Relaxed structures: AlMg on amorphous SiO2

The learned potential PET-MAD made the oxide and the electrode by melting and quenching. DFT then relaxed the atoms toward forces of 0.1 eV/Å.

A periodic stack of oxide and electrode (Al31Mg30O68Si34), relaxed in r2SCAN:
163
Lattice="10.5 0 0 0 10.5 0 0 0 26.2693" pbc="T T T"
Si 5.294 1.468 0
Si 2.063 7.765 0.146
O 8.862 9.104 0.15
O 6.33 8.068 0.183
Si 4.907 8.902 0.281
O 3.852 2.081 0.359
O 1.643 6.226 0.464
O 8.224 3.53 0.731
Si 7.746 8.309 0.982
Si 2.699 2.941 1.084
O 6.321 1.709 1.234
O 1.659 8.805 1.33
O 8.49 6.984 1.613
Si 7.657 2.42 1.813
O 4.615 9.222 1.848
O 1.651 2.021 1.905
O 3.375 3.975 2.149
O 8.749 1.27 2.182
O 7.278 9.181 2.268
Si 1.432 9.282 2.875
Si 5.795 9.303 2.912
O 10.347 9.737 2.958
Si 8.806 6.593 3.143
O 7.245 3.054 3.279
O 2.212 0.101 3.468
Si 9.442 0.513 3.452
Si 1.589 1.624 3.474
O 10.03 5.542 3.589
O 5.793 0.205 3.71
O 2.034 8.024 3.73
Si 3.399 4.001 3.77
O 7.447 6.044 3.859
O 5.571 8.06 3.91
O 0.068 1.547 4.046
O 9.413 7.709 4.227
O 2.401 2.794 4.282
O 4.861 3.575 4.305
O 3.062 5.514 4.272
O 8.297 0.182 4.605
Si 6.377 3.186 4.637
Si 2.574 6.965 4.837
Si 6.718 0.269 5.043
Si 10.172 6.447 5.009
Si 7.46 5.813 5.482
Si 5.417 8.062 5.512
O 6.435 1.803 5.608
O 1.152 6.629 5.641
O 6.945 4.293 5.679
O 3.824 7.636 5.709
O 8.998 5.941 6.05
O 6.09 9.535 5.963
O 6.434 6.927 6.155
Mg 2.655 1.828 7.465
Mg 5.975 2.307 7.878
Mg 10.353 0.708 8.145
Al 0.386 3.431 8.164
Mg 7.027 7.629 8.643
Mg 0.858 6.171 8.748
Mg 2.134 9.358 8.959
Al 9.768 8.623 9.105
Al 8.51 2.612 9.205
Al 3.909 3.711 9.391
Al 6.75 4.957 9.521
Mg 3.83 6.602 9.505
Al 4.209 1.051 9.833
Mg 7.578 10.364 10.01
Al 4.92 9.019 10.069
Al 1.667 2.121 10.198
Al 8.945 6.597 10.506
Al 10.155 4.207 10.626
Mg 6.22 2.584 10.925
Mg 10.338 10.487 11.23
Mg 1.231 7.685 11.288
Al 2.265 4.87 11.41
Al 5.009 5.103 11.624
Al 6.637 7.639 11.573
Mg 2.726 10.251 11.798
Al 8.714 2.199 12.005
Al 7.773 4.819 12.236
Al 4.096 7.661 12.423
Mg 5.747 10.498 12.481
Mg 3.718 2.561 12.63
Al 0.785 2.756 12.637
Al 8.971 8.233 12.669
Mg 0.034 5.753 13.252
Mg 6.625 2.763 13.929
Mg 0.799 9.209 13.956
Mg 8.622 0.235 14.084
Mg 6.552 8.23 14.321
Mg 5.124 5.543 14.42
Al 2.583 6.889 14.535
Mg 3.587 9.667 14.577
Al 2.145 4.183 14.669
Al 8.273 5.19 14.834
Al 1.832 1.371 14.947
Al 10.045 2.978 15.14
Al 9.309 7.914 15.369
Al 5.797 0.357 15.623
Mg 4.178 2.62 15.878
Al 7.918 1.854 16.381
Mg 0.46 5.777 16.367
Al 4.64 7.876 16.404
Al 6.406 4.144 16.47
Mg 10.373 0.221 16.588
Al 1.699 8.292 16.627
Al 7.279 6.779 16.715
Al 7.689 9.494 16.824
Mg 3.488 5.401 17.039
Mg 1.471 3.035 17.326
Mg 3.112 0.18 17.451
Mg 8.951 4.197 17.701
Mg 9.692 8.107 18.33
Mg 5.959 7.766 18.944
O 3.368 0.235 19.504
Si 4.488 9.523 20.082
O 9.658 9.304 20.221
O 7.664 0.89 20.339
O 2.876 2.66 20.482
O 4.405 4.845 20.503
O 5.839 7.041 20.68
O 1.172 0.544 20.801
Si 2.694 1.08 20.755
O 5.414 0.1 20.96
O 5.517 2.658 21.011
Si 8.368 10.095 21.019
Si 4.103 3.442 21.231
Si 6.366 1.335 21.263
O 3.592 8.961 21.41
Si 0.182 9.956 21.415
Si 5.135 5.929 21.503
O 7.363 9.002 21.644
O 9.425 0.207 22.118
O 3.382 0.87 22.22
O 0.788 8.877 22.448
O 6.197 5.096 22.532
O 3.873 6.317 22.529
Si 3.828 9.864 22.744
O 7.009 1.413 22.764
O 3.648 3.732 22.779
Si 6.716 8.739 23.138
O 5.321 9.578 23.354
Si 3.542 5.144 23.613
O 6.357 7.284 23.689
O 2.726 9.696 23.944
O 8.011 9.121 24.018
Si 1.187 9.204 24.008
Si 6.241 5.713 24.055
Si 7.375 1.911 24.251
O 8.371 3.187 24.312
O 2.067 5.289 24.29
O 10.495 10.152 24.604
O 4.783 5.282 24.701
O 5.95 2.202 24.983
O 1.209 7.983 25.05
Si 8.936 9.942 25.027
O 7.439 5.365 25.118
O 8.181 0.852 25.183
Si 8.566 4.247 25.534
O 10.09 4.868 25.526
Si 1.223 5.043 25.672
O 5.111 10.386 25.929
O 3.652 8.003 26.075
O 1.81 3.666 26.248

A periodic stack of oxide and electrode (Al31Mg30O68Si34), relaxed in r2SCAN:
163
Lattice="10.5 0 0 0 10.5 0 0 0 27.0559" pbc="T T T"
O 1.779 5.939 0.042
O 4.043 0.124 0.115
O 3.023 3.655 0.706
O 5.721 8.748 0.882
Si 7.092 7.918 0.99
O 10.429 7.598 1.133
Si 0.909 6.335 1.359
O 8.267 8.946 1.379
Si 4.66 9.856 1.379
O 0.068 4.976 1.659
O 2.06 1.417 1.985
O 3.415 9.007 1.99
O 10.499 10.131 2.029
Si 2.815 2.876 2.149
O 6.94 6.734 2.121
Si 9.708 8.719 2.074
O 5.383 0.461 2.32
O 10.218 2.326 2.547
O 1.872 6.852 2.572
Si 0.639 0.968 2.679
Si 0.21 3.864 2.84
O 4.409 6.67 2.841
O 4.194 2.652 2.959
Si 3.172 7.726 2.951
O 1.822 3.76 3.091
Si 5.897 7.047 3.318
Si 5.042 1.408 3.6
O 9.477 8.135 3.575
O 6.038 8.669 3.673
O 9.861 4.486 4.021
O 0.85 0.57 4.242
O 6.314 2.03 4.418
O 3.112 8.37 4.433
O 4.145 0.466 4.574
O 6.165 6.666 4.906
Si 9.299 8.013 5.195
Si 6.304 8.308 5.271
Si 3.687 9.607 5.334
O 7.673 4.241 5.45
Si 9.238 4.787 5.469
O 9.374 6.429 5.641
Si 7.098 2.687 5.713
O 7.834 8.6 5.684
Si 0.826 10.402 5.716
O 10.426 9.031 5.797
O 8.41 1.813 6.12
O 5.067 9.017 6.076
O 2.361 10.041 6.178
O 10.05 3.816 6.496
O 0.31 1.031 6.789
O 6.102 2.886 6.97
Si 9.677 2.287 7.122
Mg 6.118 4.869 7.579
Mg 2.796 5.723 8.167
Mg 1.316 0.372 8.842
Al 5.828 2.344 8.78
Mg 5.267 7.45 8.905
Al 3.228 2.387 9.054
Al 7.939 6.597 9.146
Al 2.652 8.357 9.228
Mg 10.335 8.01 9.429
Al 9.574 2.574 9.581
Mg 4.432 10.459 9.972
Al 1.548 3.951 10.146
Al 7.366 3.941 10.188
Mg 4.557 4.715 10.224
Al 9.458 10.467 10.596
Al 9.757 5.325 10.652
Al 1.863 6.441 10.818
Mg 7.098 8.926 10.794
Al 7.011 1.27 11.019
Al 1.006 1.685 11.345
Al 6.774 6.166 11.47
Mg 4.302 7.816 11.671
Mg 1.797 9.509 11.672
Mg 3.795 2.39 11.823
Al 9.023 2.787 12.223
Mg 9.562 7.914 12.309
Mg 4.055 5.283 13.048
Mg 4.964 10.438 13.042
Mg 6.493 3.687 13.116
Mg 1.099 4.029 13.13
Al 9.932 0.462 13.287
Al 8.889 5.3 13.296
Al 1.826 6.948 13.325
Al 2.07 1.097 13.832
Mg 6.664 7.215 13.959
Al 7.47 1.172 14.101
Al 1.19 9.178 14.454
Mg 4.263 2.594 14.793
Al 9.222 3.086 14.934
Mg 3.91 8.016 14.92
Mg 8.525 9.171 14.865
Al 10.257 6.813 15.003
Al 2.41 5.28 15.378
Al 5.777 10.172 15.717
Mg 5.247 5.327 15.792
Al 1.376 2.86 15.92
Mg 0.081 0.384 16.349
Mg 8.181 5.422 16.392
Mg 3.072 0.347 16.489
Mg 6.71 2.784 16.548
Al 6.682 7.868 16.804
Al 1.703 8.3 16.93
Al 7.976 0.243 17.128
Al 0.524 5.546 17.209
Mg 9.446 8.169 17.48
Mg 3.804 3.332 17.568
Mg 9.664 2.922 17.731
Al 4.277 8.515 17.698
Al 3.106 6.131 17.767
Mg 5.49 0.544 18.494
Mg 5.818 5.812 18.588
O 0.231 2.854 19.643
O 2.639 1.956 20.481
O 6.254 5.456 20.637
O 5.154 0.697 20.651
Si 1.048 1.843 20.73
O 0.597 0.303 20.836
Si 10.338 3.902 20.917
O 8.724 4.026 20.864
O 0.327 8.056 20.913
Si 4.095 1.934 21.152
O 4.798 3.368 21.269
O 0.431 5.379 21.26
Si 7.74 5.197 21.396
O 8.612 6.545 21.483
Si 10.229 6.772 21.717
Si 0.489 9.465 21.742
O 0.552 2.839 21.95
Si 5.463 4.661 21.936
Si 5.111 0.054 22.211
O 4.422 9.105 22.405
O 4.029 1.235 22.643
O 9.611 9.516 22.632
O 6.929 4.564 22.688
O 1.797 9.34 22.7
O 4.395 5.344 22.9
O 6.5 0.181 23.025
O 10.371 7.158 23.318
Si 3.157 8.864 23.436
O 3.091 7.315 23.902
Si 9.46 8.425 23.855
O 8.005 7.752 24.087
O 0.232 1.401 24.243
Si 4.125 6.13 24.309
Si 6.635 0.267 24.661
O 5.54 6.797 24.756
O 3.466 9.733 24.752
O 8.125 0.803 25.06
O 9.893 9.362 25.131
Si 9.732 0.504 25.233
O 5.352 1.128 25.178
Si 6.792 7.737 25.168
O 6.366 9.294 25.27
O 3.506 5.091 25.408
O 2.659 1.554 25.516
Si 1.108 1.999 25.539
Si 3.89 0.52 25.636
O 1.251 3.605 25.813
O 0.035 1.168 26.539
Si 2.407 4.551 26.52
O 7.348 7.237 26.6

A periodic stack of oxide and electrode (Al31Mg30O68Si34), relaxed in r2SCAN:
163
Lattice="10.5 0 0 0 10.5 0 0 0 27.395" pbc="T T T"
Si 2.671 5.098 0.209
O 0.338 1.817 0.445
Si 1.371 9.315 0.384
O 1.099 5.275 0.621
Si 0.046 6.519 0.577
O 0.887 7.859 0.816
O 3.497 4.268 1.356
O 5.937 8.058 1.4
Si 3.624 2.639 1.488
O 9.422 6.533 1.732
O 1.388 10.268 1.691
Si 0.939 1.318 1.877
O 2.262 2.166 2.229
O 4.89 2.039 2.3
O 6.63 10.485 2.424
Si 6.453 8.869 2.703
O 10.339 1.479 3.061
Si 6.007 1.286 3.196
Si 9.091 7.123 3.195
O 7.908 8.255 3.16
O 7.008 2.48 3.688
O 5.209 8.721 3.793
O 0.009 7.558 3.93
O 8.549 5.845 4.013
O 10.237 3.734 4.43
O 3.001 10.44 4.536
O 5.49 0.608 4.605
Si 10.21 2.106 4.555
O 4.647 4.84 4.646
O 2.146 5.898 4.761
Si 4.504 9.821 4.776
O 3.518 2.442 4.875
Si 9.34 4.93 5.076
Si 7.467 2.768 5.24
Si 0.901 6.924 5.157
O 8.784 1.759 5.328
O 1.003 1.578 5.377
Si 2.587 1.235 5.48
Si 4.566 3.451 5.546
Si 3.516 5.6 5.576
O 8.094 4.174 5.807
O 10.329 5.918 5.921
O 5.994 2.828 6.019
O 1.653 8.096 5.987
O 4.333 9.266 6.311
O 3.879 6.836 6.508
O 3.613 4.277 6.668
Si 3.045 8.211 6.948
O 2.975 1.089 7.045
Mg 4.414 0.042 8.068
Mg 7.847 8.772 8.204
Mg 1.782 1.562 8.624
Mg 3.376 4.303 8.646
Mg 7.702 5.461 8.675
Al 10.357 9.923 8.868
Al 2.266 8.986 9.238
Mg 0.153 4.338 9.494
Mg 8.765 1.902 9.696
Al 9.877 7.262 9.948
Al 2.166 6.414 10.005
Mg 5.641 2.67 10.154
Al 6.394 10.41 10.166
Al 5.233 5.491 10.457
Al 7.098 7.46 10.594
Mg 4.453 8.251 10.752
Al 8.836 9.637 10.934
Al 0.642 0.772 11.085
Mg 2.488 3.292 11.255
Mg 3.685 0.514 11.471
Mg 7.92 4.691 11.494
Mg 1.402 8.597 11.904
Al 0.481 5.707 12.031
Al 10.155 3.067 12.21
Mg 7.596 1.703 12.417
Al 3.208 6.173 12.428
Al 8.953 7.368 12.687
Mg 6.622 9.39 12.848
Mg 5.1 3.805 12.866
Al 6.013 6.647 12.92
Al 9.736 10.108 13.333
Al 1.393 1.317 13.592
Al 3.89 8.65 13.626
Al 5.383 1.17 14.134
Mg 1.716 4.22 14.179
Mg 1.282 7.219 14.574
Mg 7.712 5.178 14.689
Al 9.551 2.577 14.907
Al 4.29 5.941 14.874
Al 7.847 0.192 15.164
Al 9.056 8.104 15.236
Al 3.206 0.41 15.321
Al 4.094 3.255 15.41
Al 6.279 7.987 15.405
Al 6.907 2.611 15.944
Mg 0.348 10.276 15.863
Al 3.503 8.27 16.25
Mg 10.161 5.022 16.294
Mg 1.449 2.456 16.592
Al 5.574 10.333 16.752
Mg 2.656 5.439 17.133
Mg 5.849 4.821 17.19
Al 8.024 6.669 17.219
Mg 0.509 7.707 17.495
Mg 8.28 9.48 17.793
Al 2.441 10.349 17.806
Mg 4.162 2.182 17.903
Mg 5.658 7.677 18.2
Mg 7.094 1.683 18.674
Al 2.969 7.902 18.869
O 8.661 0.469 19.063
Mg 4.686 10.119 19.576
Si 9.265 0.615 20.552
O 9.952 2.114 20.692
O 10.367 9.952 20.892
O 0.183 7.228 21.15
Si 6.533 1.248 21.443
O 0.634 4.493 21.375
O 5.375 10.384 21.464
O 8.037 0.54 21.628
Si 10.41 3.097 21.878
Si 10.47 8.681 21.892
Si 0.679 5.972 22.074
O 2.16 6.389 22.635
O 3.857 8.472 22.64
O 9.05 8.601 22.631
O 9.162 3.577 22.842
Si 5.062 9.522 22.846
O 0.91 2.263 22.87
O 1.231 8.815 22.935
O 6.262 1.855 22.977
O 6.438 8.765 23.204
O 10.154 5.93 23.348
Si 2.504 7.847 23.293
Si 7.953 8.739 23.773
O 4.631 0.107 23.977
Si 9.572 4.593 24.059
Si 5.493 1.457 24.339
Si 0.825 2.4 24.485
O 8.061 7.46 24.723
O 8.234 10.056 24.662
O 0.334 3.912 24.831
O 4.619 2.702 24.884
O 2.744 7.684 24.892
O 8.371 4.937 25.086
O 10.236 1.439 25.164
O 2.203 1.987 25.181
O 6.377 1.066 25.638
Si 3.393 2.765 25.927
Si 8.319 6.375 25.855
Si 7.553 0.057 26.042
O 2.9 4.273 26.225
O 5.033 8.019 26.22
Si 3.439 7.845 26.346
O 9.766 6.548 26.561
Si 10.145 0.909 26.678
O 0.323 9.939 26.72
O 7.13 6.57 26.944
O 7.162 9.258 26.899
O 8.575 0.848 27.001
O 2.826 9.148 27.095
Si 6.3 7.947 27.219
O 3.252 6.566 27.318
O 3.714 2.061 27.36

A periodic stack of oxide and electrode (Al31Mg30O68Si34), relaxed in r2SCAN:
163
Lattice="10.5 0 0 0 10.5 0 0 0 26.5797" pbc="T T T"
O 3.672 8.788 0.057
O 6.617 5.066 0.335
Si 7.888 4.057 0.412
Si 5.061 5.46 0.622
O 0.713 2.907 0.718
O 3.216 2.047 0.819
O 9.265 4.794 0.852
O 9.287 9.593 1.214
O 1.281 5.393 1.406
O 7.642 2.887 1.511
Si 0.147 4.231 1.472
O 4.463 4.275 1.541
O 4.851 6.815 1.506
Si 3.88 8.108 1.523
Si 4.044 2.795 1.982
O 2.437 7.69 2.115
O 10.285 7.382 2.201
O 5.376 1.926 2.273
Si 1.234 6.674 2.4
O 4.527 9.257 2.46
Si 9.675 8.821 2.573
Si 6.842 2.361 2.809
O 10.367 4 3.071
O 3.064 2.949 3.262
O 8.309 8.772 3.455
O 0.316 9.509 3.492
O 7.706 1.185 3.574
O 6.615 3.516 3.945
O 1.256 6.097 3.925
O 7.572 6.269 3.923
O 0.975 1.427 3.983
Si 4.784 9.467 4.025
O 5.241 0.462 4.45
Si 0.42 4.784 4.393
Si 7.391 7.833 4.36
Si 2.122 2.475 4.469
O 5.903 8.384 4.505
Si 0.46 0.071 4.689
O 3.393 9.342 4.847
Si 8.154 1.03 5.149
O 1.405 3.756 5.161
O 9.679 5.259 5.34
O 9.509 0.232 5.358
Si 8.19 5.85 5.396
O 3.006 1.618 5.506
Si 6.875 3.386 5.549
O 8.259 2.541 5.725
Si 3.005 0.032 5.918
O 8.065 7.468 5.892
Si 5.546 0.859 6.021
O 1.394 10.198 5.997
O 7.069 0.248 6.117
O 7.146 4.865 6.141
O 5.675 2.48 6.191
O 4.362 0.12 6.886
Mg 8.466 8.513 7.735
Mg 0.155 0.235 8.382
Mg 4.186 3.765 9.202
Al 1.43 2.549 9.32
Mg 9.768 4.699 9.391
Mg 0.58 8.015 9.489
Al 6.98 4.01 9.654
Al 8.022 6.747 9.889
Al 8.961 2.086 10.005
Al 1.903 5.191 9.982
Mg 5.838 8.828 9.968
Mg 3.139 10.332 9.993
Al 3.308 7.43 10.173
Mg 8.604 9.721 10.486
Mg 6.065 1.332 10.63
Al 5.558 6.072 10.824
Al 0.638 0.464 11.313
Al 2.987 2.352 11.449
Mg 10.275 6.446 11.792
Mg 0.407 3.48 11.928
Al 5.194 3.704 11.932
Mg 8.016 4.33 12.144
Al 1.794 8.586 12.161
Al 7.471 7.495 12.309
Al 8.737 1.405 12.544
Al 4.621 8.102 12.539
Mg 2.799 5.652 12.615
Al 6.67 10.047 12.808
Mg 3.767 0.238 13.089
Al 9.652 9.142 13.186
Mg 6.369 2.331 14.018
Mg 5.544 5.739 13.989
Mg 0.867 1.46 14.137
Mg 3.499 3.115 14.254
Al 8.886 5.977 14.269
Al 0.821 7.205 14.367
Al 0.873 4.503 14.569
Al 8.992 3.16 14.712
Al 7.175 8.23 14.875
Al 3.243 8.329 14.944
Al 8.546 0.288 15.036
Al 5.666 10.37 15.483
Al 3.249 5.473 15.799
Al 3.057 0.693 15.918
Mg 0.692 9.615 15.853
Al 7.223 4.973 16.048
Mg 9.162 7.561 16.636
Al 7.229 2.16 16.717
Al 1.938 3.153 16.657
Mg 5.255 7.454 16.815
Mg 9.928 4.646 17.046
Mg 1.454 7.03 17.091
Mg 9.96 1.469 17.229
Al 7.639 9.849 17.352
Mg 5.265 4.22 17.794
Al 2.991 9.174 17.761
Mg 5.12 0.648 18.232
Mg 7.517 6.244 18.576
Mg 2.058 1.089 18.769
Mg 2.618 5.021 18.831
Mg 0.172 9.194 18.928
O 6.362 4.962 19.425
Si 4.146 2.724 19.719
O 2.534 2.326 20.341
O 1.806 4.859 20.553
O 10.425 3.001 20.803
O 7.755 3.23 20.813
Si 6.415 4.174 20.815
O 5.097 3.252 21.033
Si 1.496 3.414 21.08
O 10.439 9.049 21.143
O 8.998 0.923 21.374
Si 9.038 2.563 21.49
O 8.734 6.866 21.687
O 6.565 5.305 22.012
Si 9.891 10.348 22.132
Si 9.775 7.958 22.257
O 1.681 3.096 22.679
Si 7.617 6.25 22.755
O 9.067 9.247 23.031
O 0.51 0.531 23.087
O 8.957 2.899 23.075
O 0.278 7.262 23.314
O 7.046 7.586 23.465
O 2.6 5.283 23.618
O 8.396 5.408 23.879
Si 1.667 4.011 23.98
O 3.687 7.561 24.234
Si 9.066 3.987 24.25
O 5.402 9.536 24.442
O 0.141 4.28 24.49
Si 0.807 0.144 24.649
Si 6.7 8.528 24.722
O 1.461 9.171 24.654
Si 3.074 6.196 24.841
Si 0.716 7.738 24.82
O 2.411 3.483 25.32
Si 4.496 8.466 25.288
O 9.927 0.142 25.485
O 1.76 1.097 25.489
O 8.249 3.427 25.538
O 1.68 6.68 25.55
O 7.749 9.334 25.6
O 5.834 7.6 25.757
O 9.943 7.981 25.785
O 4.119 5.547 25.881
Si 9.227 9.381 26.192
Si 1.993 2.389 26.416

A periodic stack of oxide and electrode (Al31Mg30O68Si34), relaxed in r2SCAN:
163
Lattice="10.5 0 0 0 10.5 0 0 0 27.1573" pbc="T T T"
Si 0.532 5.845 0.065
O 1.096 1.503 0.214
Si 0.241 2.901 0.35
O 6.958 9.834 0.409
O 4.17 8.059 0.477
O 0.883 4.353 0.62
O 0.507 9.461 0.812
O 0.017 6.848 1.236
Si 5.363 4.976 1.277
O 6.671 6.006 1.435
O 3.917 5.679 1.491
O 9.691 2.752 1.576
Si 3.639 7.274 1.781
Si 0.612 8.229 1.877
Si 7.133 10.062 1.998
O 2.157 7.801 2.151
O 8.686 10.427 2.293
O 6.174 0.834 2.395
O 5.889 4.132 2.618
Si 7.096 5.265 2.861
O 6.806 8.738 2.906
O 8.587 4.67 3.042
Si 9.486 3.312 3.073
O 4.508 7.596 3.088
O 10.319 8.695 3.234
Si 9.604 10.145 3.609
Si 5.923 7.728 3.834
O 0.406 0.617 3.873
Si 5.694 1.275 3.879
O 8.795 2.161 3.917
O 0.416 3.347 3.917
O 4.117 1.706 4.034
O 6.777 6.348 4.019
O 5.792 10.371 4.689
Si 0.479 1.956 4.804
O 6.694 2.142 4.786
O 8.606 10.392 4.915
Si 8.182 1.481 5.349
O 5.436 8.055 5.387
Si 3.445 1.286 5.471
O 1.926 1.869 5.619
O 3.456 10.136 5.674
Si 4.989 9.547 5.783
O 9.853 1.899 6.058
O 4.499 1.835 6.604
O 7.409 1.44 6.962
O 5.546 10.025 7.272
Si 5.769 1.237 7.492
Mg 0.409 2.03 7.857
Mg 1.315 4.897 8.391
Mg 8.693 5.254 8.729
Mg 8.062 2.048 8.903
Mg 2.814 7.42 9.129
Mg 5.321 9.303 9.17
Al 4.108 4.784 9.332
Al 6.138 6.616 9.36
Mg 8.439 8.434 9.464
Al 2.568 10.483 9.779
Al 5.235 1.893 9.926
Al 2.443 2.708 9.884
Al 0.174 6.884 10.159
Al 10.327 0.326 10.279
Al 6.502 4.206 10.505
Mg 10.152 3.417 10.776
Al 7.401 0.231 10.941
Al 1.987 5.17 11.195
Al 4.28 6.565 11.421
Mg 8.35 5.964 11.599
Al 6.486 8.107 11.657
Al 4.574 10.414 11.66
Mg 2.035 8.548 11.802
Al 1.958 1.297 12.173
Al 3.982 3.588 12.207
Mg 9.493 8.824 12.293
Mg 9.609 1.236 12.925
Mg 6.828 2.611 12.866
Al 0.279 6.292 12.95
Al 6.008 5.608 13.248
Al 9.454 4.083 13.588
Al 4.458 8.277 13.574
Mg 6.752 10.011 13.793
Al 4.237 1.221 13.947
Mg 2.881 5.895 14.034
Al 1.654 3.335 14.552
Mg 8.216 7.095 14.569
Mg 1.137 8.329 14.61
Al 1.508 0.672 14.712
Al 4.766 3.807 14.823
Al 9.312 9.94 15.138
Al 7.509 4.325 15.45
Mg 9.617 2.217 15.749
Mg 6.65 1.537 15.845
Mg 5.262 6.639 15.854
Mg 0.058 5.346 16.019
Mg 4.113 9.646 16.041
Al 3.632 1.938 16.52
Al 7.054 8.955 16.594
Mg 2.913 4.729 16.856
Al 2.397 7.462 16.86
Al 9.848 7.967 16.957
Al 1.201 9.918 17.004
Al 5.624 3.933 17.338
Mg 7.596 6.273 17.594
Mg 1.156 2.257 17.854
Mg 8.106 3.065 18.15
Mg 9.065 0.085 18.269
Mg 5.812 0.493 18.422
Mg 4.829 7.961 18.482
O 8.747 4.003 19.833
Mg 7.47 8.578 19.854
O 0.87 2.896 19.979
O 0.562 5.588 20.057
Si 10.361 4.16 20.359
O 1.839 0.432 20.953
O 1.801 8.01 21.049
Si 1.059 1.838 21.325
Si 1.173 6.504 21.326
Si 9.204 10.454 21.298
Si 8.208 4.225 21.472
O 8.218 8.216 21.544
O 10.036 1.428 21.603
O 7.881 5.749 21.743
Si 1.46 9.495 21.735
O 6.93 3.372 21.931
O 9.793 4.02 21.909
O 2.34 5.463 21.852
O 10.383 9.511 22.011
O 7.896 0.187 22.286
O 10.379 6.703 22.254
O 1.849 2.831 22.374
Si 8.767 6.991 22.371
O 4.29 3.645 22.616
Si 2.736 4.164 22.781
Si 5.77 3.132 23.098
O 2.254 9.681 23.131
O 5.95 1.547 23.433
Si 7.38 0.763 23.679
O 8.501 6.915 23.964
O 8.504 1.827 24.215
O 2.44 4.783 24.28
O 6.089 3.957 24.438
O 1.764 7.489 24.371
Si 2.089 9.086 24.62
O 7.267 10.194 24.891
Si 2.522 6.211 25.07
O 4.072 6.618 25.296
O 3.501 9.19 25.397
Si 8.578 6.601 25.535
O 1.01 9.958 25.474
O 5.957 8.23 25.735
Si 8.798 2.015 25.788
Si 6.65 4.098 25.944
O 7.497 5.468 25.95
O 9.983 5.95 26.006
Si 4.423 8.024 26.041
O 10.004 3.051 26.065
Si 7.215 9.143 26.128
O 8.427 8.065 26.246
O 7.466 2.748 26.388
O 9.342 0.61 26.477
O 1.956 6.247 26.586
Si 0.38 0.107 26.834
O 5.429 4.221 27.016
